Relaxed structures from a DFT study of these cases:
- (1-ethyl-1,4-cyclohexadiene)(ethylbenzene)ruthenium adsorbed on a full inhibitor layer of acetylacetone (enol) (bound by Hacac + NH2* → C5H7O2* + NH3; 3.4 per nm²) on amorphous Si3N4 with 4.3 NH2 and 4.3 NH per nm²
- the reaction [C5H7O2]* + Ru(PhEt)(Et-chd) → [C5H7O2]Ru(PhEt)* + Et-chd (Ru(PhEt)(Et-chd) = (1-ethyl-1,4-cyclohexadiene)(ethylbenzene)ruthenium) at a full inhibitor layer of acetylacetone (enol) (bound by Hacac + NH2* → C5H7O2* + NH3; 3.4 per nm²) on amorphous Si3N4 with 4.3 NH2 and 4.3 NH per nm²
- the reaction Ru(PhEt)(Et-chd) → Ru(PhEt)* + Et-chd (Ru(PhEt)(Et-chd) = (1-ethyl-1,4-cyclohexadiene)(ethylbenzene)ruthenium) at a full inhibitor layer of acetylacetone (enol) (bound by Hacac + NH2* → C5H7O2* + NH3; 3.4 per nm²) on amorphous Si3N4 with 4.3 NH2 and 4.3 NH per nm²
- the reaction N-H* + Ru(PhEt)(Et-chd) → N-Ru(Et-chd)(PhEt·H)* (Ru(PhEt)(Et-chd) = (1-ethyl-1,4-cyclohexadiene)(ethylbenzene)ruthenium) at a full inhibitor layer of acetylacetone (enol) (bound by Hacac + NH2* → C5H7O2* + NH3; 3.4 per nm²) on amorphous Si3N4 with 4.3 NH2 and 4.3 NH per nm²
- (1-ethyl-1,4-cyclohexadiene)(ethylbenzene)ruthenium adsorbed on a full inhibitor layer of acetylacetone (enol) (bound by Hacac + NH2* → C5H7O2* + NH3; 3.4 per nm²), less one molecule per cell, on amorphous Si3N4 with 4.3 NH2 and 4.3 NH per nm²
- the reaction Ru(PhEt)(Et-chd) → Ru(PhEt)* + Et-chd (Ru(PhEt)(Et-chd) = (1-ethyl-1,4-cyclohexadiene)(ethylbenzene)ruthenium) at a full inhibitor layer of acetylacetone (enol) (bound by Hacac + NH2* → C5H7O2* + NH3; 3.4 per nm²), less one molecule per cell, on amorphous Si3N4 with 4.3 NH2 and 4.3 NH per nm²
- the reaction N-H* + Ru(PhEt)(Et-chd) → N-Ru(Et-chd)(PhEt·H)* (Ru(PhEt)(Et-chd) = (1-ethyl-1,4-cyclohexadiene)(ethylbenzene)ruthenium) at a full inhibitor layer of acetylacetone (enol) (bound by Hacac + NH2* → C5H7O2* + NH3; 3.4 per nm²), less one molecule per cell, on amorphous Si3N4 with 4.3 NH2 and 4.3 NH per nm²
- the reaction [C5H7O2]* + Ru(PhEt)(Et-chd) → [C5H7O2]Ru(PhEt)* + Et-chd (Ru(PhEt)(Et-chd) = (1-ethyl-1,4-cyclohexadiene)(ethylbenzene)ruthenium) at a full inhibitor layer of acetylacetone (enol) (bound by Hacac + NH2* → C5H7O2* + NH3; 3.4 per nm²), less one molecule per cell, on amorphous Si3N4 with 4.3 NH2 and 4.3 NH per nm²

They can include metastable forms and reference structures, such as a clean host or a free molecule. Learned potentials proposed many of the starting structures, and made any amorphous part.

A slab (C36H70N42O8RuSi31), relaxed in r2SCAN+rVV10 with the first 39 atoms held:
188
Lattice="10.7284 0 0 0.5929 10.8538 0 0 0 32.5" pbc="T T F"
H 2.188 4.547 6
H 5.754 2.33 6.18
H 10.494 4.261 6.169
H 3.997 7.335 6.398
H 6.981 8.052 6.418
H 3.483 2.948 6.589
H 6.258 10.457 6.727
H 5.228 4.859 6.786
Si 1.007 4.577 6.898
H 1.956 8.568 7.009
H 10.335 1.802 7.179
N 3.734 6.919 7.282
Si 5.192 1.868 7.478
N 3.711 2.662 7.536
N 8.811 6.255 7.483
H 2.967 10.382 7.474
N 5.474 0.144 7.553
H 8.732 0.884 7.606
H 11.187 8.916 7.608
N 0.959 6.191 7.706
Si 7.428 7.49 7.714
N 8.138 0.096 7.828
Si 4.791 5.75 7.882
Si 2.231 7.385 7.867
N 10.335 8.554 8.019
N 1.193 3.546 8.275
Si 10.277 6.88 8.401
N 3.258 10.443 8.433
Si 10.619 2.415 8.501
N 6.178 6.616 8.522
Si 6.697 0.455 8.707
N 6.376 2.136 8.839
Si 2.889 3.427 8.774
Si 9.291 9.658 8.783
Si 8.696 4.95 8.914
N 7.897 8.588 8.904
N 9.094 3.269 8.985
N 3.942 4.813 9.137
N 2.371 7.853 9.543
Si 2.264 0.798 9.612
N 0.543 1.133 9.552
Si 3.489 9.264 9.636
Si 7.497 3.025 9.838
N 9.794 5.967 9.787
N 7.276 4.738 9.897
N 3.07 2.272 10.002
N 4.987 8.638 10.016
Si 6.647 8.92 10.044
Si 6.427 6.2 10.215
N 7.116 10.531 10.348
N 9.661 10.509 10.317
Si 3.929 5.101 10.823
N 3.431 10.571 10.802
Si 10.544 0.252 10.895
Si 1.963 7.079 11.11
N 7.055 7.584 11.088
N 5.015 6.293 11.244
N 2.311 5.345 11.321
N 7.779 2.434 11.449
Si 10.023 5.756 11.452
Si 8.442 10.343 11.516
Si 3.667 2.454 11.615
N 4.657 3.795 11.594
Si 4.705 7.956 11.632
N 0.978 9.68 11.639
N 11.104 7.057 11.743
N 10.511 4.11 11.783
N 3.04 7.992 12.142
N 4.756 1.272 12.196
N 10.507 1.36 12.251
Si 9.435 2.761 12.286
Si 1.416 4.229 12.336
Si 4.396 10.704 12.252
Si 10.652 8.568 12.443
N 8.967 8.862 12.38
Si 6.456 1.724 12.521
H 5.094 4.063 12.466
N 8.726 6.033 12.54
Si 7.926 7.517 12.525
N 2.227 2.71 12.589
N 5.301 9.286 12.589
N 7.424 0.393 12.917
Si 2.159 9.349 12.878
Si 1.284 1.373 13.201
H 8.526 5.287 13.201
N 2.959 10.834 13.305
H 5.332 9.091 13.591
O 6.232 2.863 13.717
H 3.668 5.976 13.708
H 7.745 10.658 13.696
N 9.055 3.208 13.882
O 1.177 4.858 13.889
O 6.968 7.583 13.903
N 0.879 8.774 13.892
H 3.763 4.26 14.173
H 9.771 3.697 14.417
H 6.231 5.223 14.447
H 8.637 2.509 14.481
C 3.466 5.259 14.507
H 1.004 8.084 14.622
H 9.522 0.052 14.825
O 0.78 1.625 14.763
C 2.022 5.229 14.845
C 6.338 3.164 15.006
O 4.354 8.144 14.977
H 9.273 8.461 15.038
O 5.635 0.235 15.053
H 9.206 6.703 15.118
H 3.444 1.718 15.167
C 7.31 7.679 15.195
C 6.61 4.606 15.26
H 7.692 4.756 15.328
H 4.057 5.534 15.373
C 8.759 7.62 15.51
C 9.326 0.127 15.896
C 1.485 1.247 15.856
C 2.798 1.921 16.026
C 6.241 2.3 16.048
C 4.949 8.033 16.048
C 5.954 0.886 16.05
H 9.172 1.185 16.124
H 2.646 3.003 16.086
O 10.079 4.788 16.125
C 1.598 5.55 16.099
H 6.171 4.93 16.201
C 6.377 7.819 16.176
H 9.026 10.413 16.15
H 8.941 7.679 16.58
C 1.016 0.328 16.726
C 11.01 5.384 16.675
C 11.08 10.447 16.688
H 2.365 5.927 16.763
H 3.301 1.584 16.93
H 6.402 2.746 17.022
H 3.129 8.331 17.148
H 6.772 7.81 17.185
C 4.181 8.132 17.347
H 6.603 10.017 17.32
C 6.037 0.244 17.412
O 10.957 9.427 17.367
H 1.675 0.044 17.539
H 9.818 3.033 17.84
H 6.944 0.557 17.932
H 4.284 7.206 17.922
H 5.198 0.582 18.028
C 10.839 5.985 18.046
H 10.845 7.079 17.961
H 4.592 8.929 17.972
H 7.803 4.379 18.401
H 9.909 5.653 18.506
C 9.12 2.676 18.588
H 0.95 5.717 18.692
C 7.985 3.436 18.905
H 9.138 9.319 18.992
H 10.29 0.922 19.104
C 9.378 1.473 19.3
C 7.096 2.97 19.918
H 7.602 9.424 19.876
C 8.684 9.312 19.986
C 8.438 0.935 20.234
H 6.242 3.571 20.206
H 8.88 8.338 20.442
C 7.289 1.695 20.521
H 1.107 3.586 20.592
Ru 9.089 3.024 20.833
H 10.8 5.841 20.904
C 9.259 10.439 20.851
H 10.334 10.284 20.979
H 6.576 1.335 21.256
C 0.327 3.74 21.33
H 8.429 5.649 21.639
C 10.636 5.141 21.725
H 8.809 10.414 21.847
C 9.156 4.89 21.919
H 0.461 1.735 22.177
C 10.692 2.699 22.223
H 0.426 5.543 22.613
C 8.777 3.849 22.805
H 6.68 4.243 22.752
C 7.415 3.809 23.438
C 9.923 3.098 23.463
H 7.117 2.769 23.607
H 9.54 2.213 23.978
H 10.499 3.686 24.199
H 7.661 5.613 24.622
C 7.388 4.565 24.768
H 6.397 4.531 25.224
H 8.098 4.134 25.478

A slab (C36H70N42O8RuSi31), relaxed in r2SCAN+rVV10 with the first 39 atoms held:
188
Lattice="10.7284 0 0 0.5929 10.8538 0 0 0 32.5" pbc="T T F"
H 2.188 4.547 6
H 5.754 2.33 6.18
H 10.494 4.261 6.169
H 3.997 7.335 6.398
H 6.981 8.052 6.418
H 3.483 2.948 6.589
H 6.258 10.457 6.727
H 5.228 4.859 6.786
Si 1.007 4.577 6.898
H 1.956 8.568 7.009
H 10.335 1.802 7.179
N 3.734 6.919 7.282
Si 5.192 1.868 7.478
N 3.711 2.662 7.536
N 8.811 6.255 7.483
H 2.967 10.382 7.474
N 5.474 0.144 7.553
H 8.732 0.884 7.606
H 11.187 8.916 7.608
N 0.959 6.191 7.706
Si 7.428 7.49 7.714
N 8.138 0.096 7.828
Si 4.791 5.75 7.882
Si 2.231 7.385 7.867
N 10.335 8.554 8.019
N 1.193 3.546 8.275
Si 10.277 6.88 8.401
N 3.258 10.443 8.433
Si 10.619 2.415 8.501
N 6.178 6.616 8.522
Si 6.697 0.455 8.707
N 6.376 2.136 8.839
Si 2.889 3.427 8.774
Si 9.291 9.658 8.783
Si 8.696 4.95 8.914
N 7.897 8.588 8.904
N 9.094 3.269 8.985
N 3.942 4.813 9.137
N 2.371 7.853 9.543
Si 2.266 0.798 9.612
N 0.545 1.133 9.55
Si 3.489 9.264 9.636
Si 7.496 3.026 9.838
N 9.793 5.967 9.788
N 7.275 4.738 9.897
N 3.07 2.273 10.004
N 4.987 8.639 10.019
Si 6.646 8.919 10.043
Si 6.426 6.2 10.215
N 7.116 10.531 10.348
N 9.661 10.512 10.314
Si 3.93 5.1 10.823
N 3.433 10.572 10.802
Si 10.545 0.252 10.891
Si 1.964 7.078 11.11
N 7.052 7.584 11.087
N 5.014 6.293 11.245
N 2.312 5.345 11.322
N 7.776 2.435 11.45
Si 10.023 5.755 11.451
Si 8.443 10.345 11.512
Si 3.667 2.454 11.618
N 4.656 3.796 11.6
Si 4.705 7.956 11.634
N 0.98 9.679 11.631
N 11.105 7.056 11.742
N 10.511 4.111 11.785
N 3.04 7.99 12.144
N 4.757 1.272 12.198
N 10.508 1.359 12.246
Si 9.436 2.759 12.283
Si 1.417 4.23 12.337
Si 4.397 10.703 12.255
Si 10.652 8.568 12.436
N 8.967 8.862 12.371
Si 6.457 1.722 12.526
H 5.089 4.067 12.472
N 8.724 6.034 12.538
Si 7.925 7.518 12.521
N 2.227 2.711 12.594
N 5.295 9.283 12.599
N 7.428 0.393 12.916
Si 2.159 9.351 12.873
Si 1.281 1.372 13.202
H 8.53 5.295 13.208
N 2.958 10.835 13.304
H 5.311 9.086 13.603
O 6.234 2.857 13.732
H 7.747 10.658 13.693
H 3.684 5.967 13.757
N 9.054 3.194 13.88
O 1.18 4.865 13.888
O 6.968 7.587 13.901
N 0.878 8.778 13.884
H 3.751 4.247 14.212
H 9.756 3.704 14.413
H 6.252 5.22 14.441
H 8.659 2.478 14.473
C 3.46 5.247 14.548
H 0.997 8.099 14.625
O 0.775 1.621 14.762
H 10.085 10.848 14.774
C 2.009 5.236 14.856
O 5.614 0.277 15.016
C 6.354 3.167 15.015
O 4.367 8.147 15.04
H 9.264 8.57 14.968
H 9.253 6.813 15.063
H 3.422 1.794 15.222
C 7.336 7.729 15.182
C 6.633 4.609 15.26
H 7.715 4.758 15.323
H 4.039 5.51 15.427
C 8.791 7.719 15.461
C 9.328 0.132 15.845
C 1.473 1.217 15.853
C 5.835 0.92 16.044
H 9.256 1.205 16.024
O 10.024 4.876 16.023
C 2.752 1.938 16.074
C 6.225 2.308 16.066
C 1.554 5.583 16.094
C 4.989 7.998 16.092
H 8.997 10.492 16.141
H 2.545 3.01 16.16
H 6.202 4.943 16.201
C 6.426 7.865 16.185
H 9.002 7.798 16.523
C 10.938 5.464 16.608
C 11.066 10.404 16.63
C 1.015 0.255 16.678
H 2.299 5.97 16.777
H 3.247 1.6 16.982
H 6.342 2.769 17.039
H 6.847 7.882 17.183
H 3.215 8.287 17.275
O 10.913 9.376 17.29
C 5.657 0.255 17.392
C 4.235 7.926 17.404
H 5.341 10.508 17.366
H 2.25 10.818 17.502
H 7.086 10.426 17.567
H 4.207 6.883 17.741
H 9.595 3.459 17.788
H 10.858 7.185 17.872
C 10.696 6.105 17.952
H 5.611 0.967 18.216
H 4.74 8.483 18.196
H 8.011 1.619 18.291
H 9.678 5.905 18.282
C 9.884 2.678 18.479
H 7.619 4.301 18.512
H 5.907 4.74 18.582
H 0.67 5.733 18.702
C 8.99 1.62 18.754
H 1.16 3.473 18.817
C 0.452 2.693 19.069
C 6.839 4.718 19.153
H 7.112 5.753 19.373
C 9.331 0.622 19.683
H 1.13 8.929 19.664
C 0.815 1.654 19.945
H 9.234 10.672 19.911
H 2.629 9.717 20.142
H 6.273 2.91 20.183
C 10.619 0.641 20.303
H 1.788 1.665 20.425
C 6.664 3.905 20.428
H 9.091 5.36 20.473
C 1.687 9.312 20.521
Ru 9.628 2.599 20.691
H 5.883 4.38 21.043
C 9.019 4.596 21.239
H 1.921 8.484 21.193
C 0.887 10.398 21.246
C 7.884 3.744 21.298
H 10.718 9.963 21.693
H 1.479 10.817 22.065
H 10.819 5.226 22.237
H 6.915 2.243 22.491
C 9.895 4.693 22.471
C 7.687 3.007 22.61
C 9.047 2.364 22.747
C 10.173 3.22 22.676
H 0.411 2.893 23.043
H 9.139 1.368 23.167
H 9.428 5.199 23.334
H 7.385 3.653 23.453

A slab (C36H70N42O8RuSi31), relaxed in r2SCAN+rVV10 with the first 39 atoms held:
188
Lattice="10.7284 0 0 0.5929 10.8538 0 0 0 32.5" pbc="T T F"
H 2.188 4.547 6
H 5.754 2.33 6.18
H 10.494 4.261 6.169
H 3.997 7.335 6.398
H 6.981 8.052 6.418
H 3.483 2.948 6.589
H 6.258 10.457 6.727
H 5.228 4.859 6.786
Si 1.007 4.577 6.898
H 1.956 8.568 7.009
H 10.335 1.802 7.179
N 3.734 6.919 7.282
Si 5.192 1.868 7.478
N 3.711 2.662 7.536
N 8.811 6.255 7.483
H 2.967 10.382 7.474
N 5.474 0.144 7.553
H 8.732 0.884 7.606
H 11.187 8.916 7.608
N 0.959 6.191 7.706
Si 7.428 7.49 7.714
N 8.138 0.096 7.828
Si 4.791 5.75 7.882
Si 2.231 7.385 7.867
N 10.335 8.554 8.019
N 1.193 3.546 8.275
Si 10.277 6.88 8.401
N 3.258 10.443 8.433
Si 10.619 2.415 8.501
N 6.178 6.616 8.522
Si 6.697 0.455 8.707
N 6.376 2.136 8.839
Si 2.889 3.427 8.774
Si 9.291 9.658 8.783
Si 8.696 4.95 8.914
N 7.897 8.588 8.904
N 9.094 3.269 8.985
N 3.942 4.813 9.137
N 2.371 7.853 9.543
N 0.545 1.133 9.549
Si 2.265 0.798 9.614
Si 3.488 9.265 9.637
Si 7.496 3.026 9.838
N 9.794 5.967 9.787
N 7.275 4.739 9.897
N 3.066 2.275 10.005
N 4.987 8.64 10.021
Si 6.646 8.919 10.044
Si 6.426 6.2 10.216
N 7.118 10.53 10.348
N 9.664 10.512 10.31
Si 3.929 5.1 10.823
N 3.431 10.57 10.806
Si 10.545 0.256 10.89
Si 1.964 7.077 11.11
N 7.051 7.584 11.091
N 5.013 6.292 11.244
N 2.312 5.344 11.32
N 7.776 2.433 11.446
Si 10.025 5.755 11.45
Si 8.448 10.344 11.508
Si 3.665 2.451 11.618
N 4.653 3.794 11.598
Si 4.704 7.955 11.636
N 0.981 9.682 11.63
N 11.106 7.057 11.743
N 10.513 4.11 11.781
N 3.038 7.99 12.146
N 4.757 1.269 12.186
N 10.504 1.361 12.244
Si 9.432 2.762 12.281
Si 1.417 4.227 12.336
Si 4.397 10.702 12.262
Si 10.654 8.571 12.434
N 8.971 8.862 12.364
Si 6.455 1.713 12.521
H 5.098 4.063 12.465
N 8.726 6.031 12.534
Si 7.932 7.517 12.521
N 2.225 2.707 12.601
N 5.292 9.277 12.606
N 7.44 0.393 12.91
Si 2.158 9.354 12.872
Si 1.273 1.37 13.208
H 8.535 5.29 13.205
N 2.956 10.837 13.312
H 5.323 9.087 13.611
O 6.252 2.871 13.709
H 3.681 5.989 13.694
H 7.762 10.652 13.684
N 9.051 3.222 13.873
O 1.182 4.866 13.886
O 7.003 7.59 13.917
N 0.876 8.784 13.886
H 3.766 4.277 14.175
H 9.773 3.7 14.409
H 6.335 5.203 14.447
H 8.632 2.519 14.468
C 3.473 5.281 14.498
H 1.001 8.092 14.615
O 0.713 1.603 14.754
C 2.028 5.259 14.832
H 9.437 0.076 14.881
O 5.528 0.294 14.855
C 6.318 3.146 15.004
H 9.319 6.797 15.047
H 9.329 8.559 14.975
O 4.425 8.139 15.108
H 3.329 1.807 15.249
C 7.398 7.715 15.193
C 6.622 4.576 15.29
H 4.061 5.562 15.365
H 7.697 4.698 15.457
C 8.858 7.7 15.457
C 9.201 0.223 15.937
C 5.669 0.894 15.922
C 1.367 1.311 15.903
C 6.11 2.263 16.021
H 9.056 1.295 16.086
C 2.657 2.025 16.083
H 2.471 3.103 16.088
O 10.097 4.803 16.123
C 1.601 5.604 16.078
C 5.065 7.955 16.143
H 6.109 4.917 16.187
C 6.506 7.836 16.211
H 8.882 10.537 16.195
H 9.068 7.764 16.522
C 11.014 5.432 16.656
H 2.363 5.999 16.736
C 0.865 0.459 16.823
C 10.92 10.589 16.809
H 3.138 1.752 17.019
H 6.191 2.689 17.014
H 5.005 10.464 17.047
C 5.321 0.189 17.208
H 6.938 7.837 17.205
H 3.309 8.149 17.371
C 4.346 7.832 17.469
H 6.713 10.338 17.459
O 10.754 9.629 17.559
H 1.486 0.252 17.686
H 4.383 6.788 17.804
H 9.623 3.108 17.886
H 10.795 7.162 17.896
H 5.185 0.872 18.044
C 10.828 6.072 18.01
H 6.501 4.706 18.202
H 4.847 8.411 18.248
H 7.72 1.53 18.287
H 9.908 5.72 18.475
H 3.56 4.605 18.716
H 0.953 5.862 18.66
H 5.151 2.701 18.911
C 9.4 2.765 18.89
H 7.922 6.618 18.92
C 8.309 1.882 19.126
H 8.507 9.811 19.141
H 2.707 3.158 19.267
C 6.625 4.929 19.258
C 3.471 3.891 19.539
C 7.235 6.245 19.682
C 4.82 3.221 19.815
H 0.236 3.92 19.834
H 6.503 7.049 19.888
H 6.113 0.539 19.998
C 10.152 3.221 19.983
C 5.875 4.207 20.228
H 7.355 9.021 20.236
C 8.132 9.785 20.168
C 8.025 1.369 20.425
Ru 7.963 3.678 20.378
H 3.116 4.436 20.418
C 6.994 0.296 20.597
H 4.698 2.458 20.593
H 8.967 9.479 20.802
C 7.998 5.762 20.896
H 8.962 6.196 21.141
C 9.779 2.844 21.298
C 8.749 1.883 21.513
H 6.668 0.263 21.639
C 5.782 4.855 21.598
H 5.175 5.778 21.636
C 7.256 5.052 21.872
H 10.309 3.26 22.145
H 5.35 4.15 22.313
H 8.514 1.555 22.519
H 7.644 4.932 22.878

A slab (C20H48N42O8Si31), relaxed in r2SCAN+rVV10 with the first 39 atoms held:
149
Lattice="10.7284 0 0 0.5929 10.8538 0 0 0 27.5" pbc="T T F"
H 2.188 4.547 6
H 5.754 2.33 6.18
H 10.494 4.261 6.169
H 3.997 7.335 6.398
H 6.981 8.052 6.417
H 3.483 2.948 6.589
H 6.258 10.457 6.727
H 5.228 4.859 6.786
Si 1.007 4.577 6.898
H 1.956 8.568 7.009
H 10.335 1.802 7.178
N 3.734 6.919 7.282
Si 5.192 1.868 7.478
N 3.711 2.662 7.536
N 8.811 6.255 7.483
H 2.967 10.382 7.474
N 5.474 0.144 7.553
H 8.732 0.884 7.605
H 11.187 8.916 7.608
N 0.959 6.191 7.706
Si 7.428 7.49 7.714
N 8.138 0.096 7.828
Si 4.791 5.75 7.882
Si 2.231 7.385 7.867
N 10.335 8.554 8.019
N 1.193 3.546 8.275
Si 10.277 6.88 8.401
N 3.258 10.443 8.433
Si 10.619 2.415 8.501
N 6.178 6.616 8.522
Si 6.697 0.455 8.707
N 6.376 2.136 8.839
Si 2.889 3.427 8.774
Si 9.291 9.658 8.783
Si 8.696 4.95 8.914
N 7.897 8.588 8.904
N 9.094 3.269 8.985
N 3.942 4.813 9.137
N 2.371 7.853 9.543
Si 2.266 0.798 9.612
N 0.546 1.134 9.55
Si 3.489 9.264 9.635
Si 7.496 3.026 9.838
N 9.793 5.968 9.787
N 7.275 4.738 9.897
N 3.071 2.273 10.004
N 4.988 8.639 10.017
Si 6.647 8.92 10.044
Si 6.426 6.2 10.215
N 7.116 10.531 10.348
N 9.661 10.514 10.313
Si 3.929 5.101 10.824
N 3.434 10.571 10.801
Si 10.547 0.252 10.891
Si 1.964 7.078 11.111
N 7.052 7.584 11.089
N 5.014 6.293 11.244
N 2.311 5.345 11.323
N 7.776 2.435 11.449
Si 10.023 5.755 11.451
Si 8.444 10.346 11.513
Si 3.668 2.454 11.617
N 4.656 3.796 11.599
Si 4.705 7.956 11.633
N 0.982 9.677 11.627
N 11.105 7.056 11.744
N 10.508 4.108 11.779
N 3.04 7.991 12.144
N 4.758 1.272 12.196
N 10.51 1.356 12.248
Si 9.436 2.757 12.282
Si 1.413 4.228 12.336
Si 4.399 10.703 12.252
Si 10.653 8.57 12.436
N 8.969 8.863 12.369
Si 6.457 1.723 12.527
H 5.089 4.066 12.472
N 8.725 6.033 12.538
Si 7.928 7.519 12.522
N 2.227 2.712 12.592
N 5.299 9.283 12.595
N 7.431 0.395 12.917
Si 2.159 9.353 12.871
Si 1.284 1.372 13.203
H 8.529 5.294 13.206
N 2.96 10.835 13.303
H 5.318 9.086 13.599
O 6.22 2.857 13.733
H 7.75 10.659 13.694
H 3.633 6.018 13.77
N 9.054 3.184 13.878
O 1.16 4.858 13.885
O 6.984 7.592 13.909
N 0.876 8.787 13.885
H 3.745 4.291 14.184
H 9.746 3.704 14.414
H 8.668 2.465 14.474
H 6.239 5.215 14.453
C 3.432 5.275 14.546
H 0.993 8.113 14.631
O 0.786 1.621 14.767
H 9.513 0.09 14.887
C 1.982 5.221 14.862
O 5.628 0.277 15.015
C 6.381 3.16 15.013
O 4.389 8.153 15.027
H 9.287 8.564 14.989
H 9.27 6.805 15.068
H 3.453 1.752 15.155
C 7.353 7.728 15.19
C 6.637 4.606 15.264
H 7.716 4.773 15.324
H 4.011 5.53 15.427
C 8.809 7.709 15.473
C 1.505 1.253 15.857
C 9.349 0.163 15.964
C 5.891 0.909 16.041
C 2.808 1.949 16.016
C 6.304 2.289 16.059
H 2.634 3.027 16.067
O 9.997 4.789 16.05
C 1.526 5.518 16.111
C 5.001 7.999 16.083
H 9.227 1.223 16.2
H 6.203 4.925 16.209
C 6.438 7.865 16.189
H 9.045 10.464 16.236
H 9.018 7.774 16.538
C 10.917 5.356 16.641
C 1.057 0.33 16.732
C 11.118 10.451 16.716
H 2.272 5.887 16.803
H 3.318 1.63 16.922
H 6.48 2.736 17.03
H 6.849 7.878 17.19
H 3.213 8.281 17.244
C 5.732 0.242 17.389
C 4.231 7.917 17.384
O 11.006 9.418 17.374
H 5.426 10.481 17.371
H 1.726 0.055 17.538
H 7.173 10.427 17.559
H 4.195 6.871 17.707
C 10.701 5.929 18.02
H 10.852 7.013 17.996
H 5.685 0.954 18.211
H 4.725 8.465 18.189
H 9.695 5.701 18.364
H 0.704 5.523 18.724

A slab (C20H48N42O8Si31), relaxed in r2SCAN+rVV10 with the first 39 atoms held:
149
Lattice="10.7284 0 0 0.5929 10.8538 0 0 0 27.5" pbc="T T F"
H 2.188 4.547 6
H 5.754 2.33 6.18
H 10.494 4.261 6.169
H 3.997 7.335 6.398
H 6.981 8.052 6.417
H 3.483 2.948 6.589
H 6.258 10.457 6.727
H 5.228 4.859 6.786
Si 1.007 4.577 6.898
H 1.956 8.568 7.009
H 10.335 1.802 7.178
N 3.734 6.919 7.282
Si 5.192 1.868 7.478
N 3.711 2.662 7.536
N 8.811 6.255 7.483
H 2.967 10.382 7.474
N 5.474 0.144 7.553
H 8.732 0.884 7.605
H 11.187 8.916 7.608
N 0.959 6.191 7.706
Si 7.428 7.49 7.714
N 8.138 0.096 7.828
Si 4.791 5.75 7.882
Si 2.231 7.385 7.867
N 10.335 8.554 8.019
N 1.193 3.546 8.275
Si 10.277 6.88 8.401
N 3.258 10.443 8.433
Si 10.619 2.415 8.501
N 6.178 6.616 8.522
Si 6.697 0.455 8.707
N 6.376 2.136 8.839
Si 2.889 3.427 8.774
Si 9.291 9.658 8.783
Si 8.696 4.95 8.914
N 7.897 8.588 8.904
N 9.094 3.269 8.985
N 3.942 4.813 9.137
N 2.371 7.853 9.543
Si 2.266 0.799 9.611
N 0.545 1.133 9.55
Si 3.489 9.264 9.635
Si 7.496 3.026 9.838
N 9.793 5.967 9.787
N 7.275 4.739 9.896
N 3.071 2.273 10.003
N 4.988 8.639 10.015
Si 6.646 8.921 10.043
Si 6.427 6.2 10.215
N 7.115 10.532 10.348
N 9.661 10.513 10.315
Si 3.93 5.1 10.824
N 3.431 10.571 10.8
Si 10.547 0.252 10.893
Si 1.964 7.078 11.111
N 7.053 7.585 11.088
N 5.016 6.292 11.245
N 2.313 5.344 11.324
N 7.776 2.435 11.448
Si 10.023 5.755 11.451
Si 8.443 10.347 11.514
Si 3.668 2.453 11.618
N 4.658 3.794 11.597
Si 4.706 7.956 11.63
N 0.983 9.677 11.629
N 11.105 7.056 11.745
N 10.51 4.109 11.782
N 3.042 7.991 12.143
N 4.758 1.271 12.197
N 10.511 1.357 12.25
Si 9.437 2.758 12.284
Si 1.415 4.229 12.339
Si 4.399 10.702 12.25
Si 10.654 8.57 12.437
N 8.97 8.864 12.372
Si 6.456 1.726 12.526
H 5.087 4.064 12.472
N 8.724 6.034 12.538
Si 7.928 7.52 12.522
N 2.228 2.712 12.592
N 5.302 9.284 12.591
N 7.425 0.394 12.918
Si 2.16 9.351 12.873
Si 1.286 1.372 13.204
H 8.533 5.296 13.21
N 2.962 10.834 13.301
H 5.318 9.082 13.593
O 6.212 2.848 13.736
H 7.752 10.66 13.7
H 3.634 6.022 13.775
N 9.051 3.188 13.879
O 1.165 4.854 13.891
O 6.979 7.595 13.904
N 0.878 8.784 13.886
H 3.757 4.295 14.19
H 9.748 3.698 14.42
H 6.233 5.223 14.399
H 8.651 2.475 14.473
C 3.437 5.277 14.551
H 0.993 8.112 14.634
O 0.796 1.619 14.77
H 9.521 0.092 14.869
C 1.989 5.217 14.868
C 6.374 3.181 15.01
O 4.38 8.167 14.995
H 9.281 8.522 15.011
O 5.687 0.265 15.113
H 3.472 1.701 15.139
H 9.245 6.763 15.088
C 6.618 4.633 15.23
C 7.336 7.708 15.19
H 7.695 4.805 15.309
H 4.015 5.536 15.432
C 8.789 7.671 15.489
C 9.349 0.155 15.946
C 1.517 1.228 15.851
C 2.835 1.899 16.006
C 6.02 0.925 16.099
C 6.33 2.333 16.072
H 2.683 2.979 16.076
O 10.01 4.77 16.053
C 1.536 5.508 16.119
C 4.98 8.036 16.061
H 9.224 1.214 16.189
H 6.165 4.973 16.16
C 6.411 7.846 16.18
H 9.045 10.451 16.209
C 10.926 5.34 16.647
H 8.987 7.735 16.556
C 1.058 0.306 16.723
C 11.112 10.439 16.703
H 2.281 5.88 16.811
H 3.348 1.554 16.902
H 6.516 2.801 17.032
H 6.815 7.842 17.185
H 3.164 8.308 17.174
C 4.212 8.077 17.363
O 10.988 9.407 17.36
H 6.635 10.065 17.383
H 1.726 0.017 17.526
C 6.07 0.293 17.472
H 4.294 7.112 17.874
H 6.964 0.603 18.016
C 10.705 5.909 18.027
H 10.903 6.985 18.024
H 4.638 8.821 18.041
H 5.207 0.629 18.055
H 9.683 5.716 18.348
H 0.674 5.458 18.738
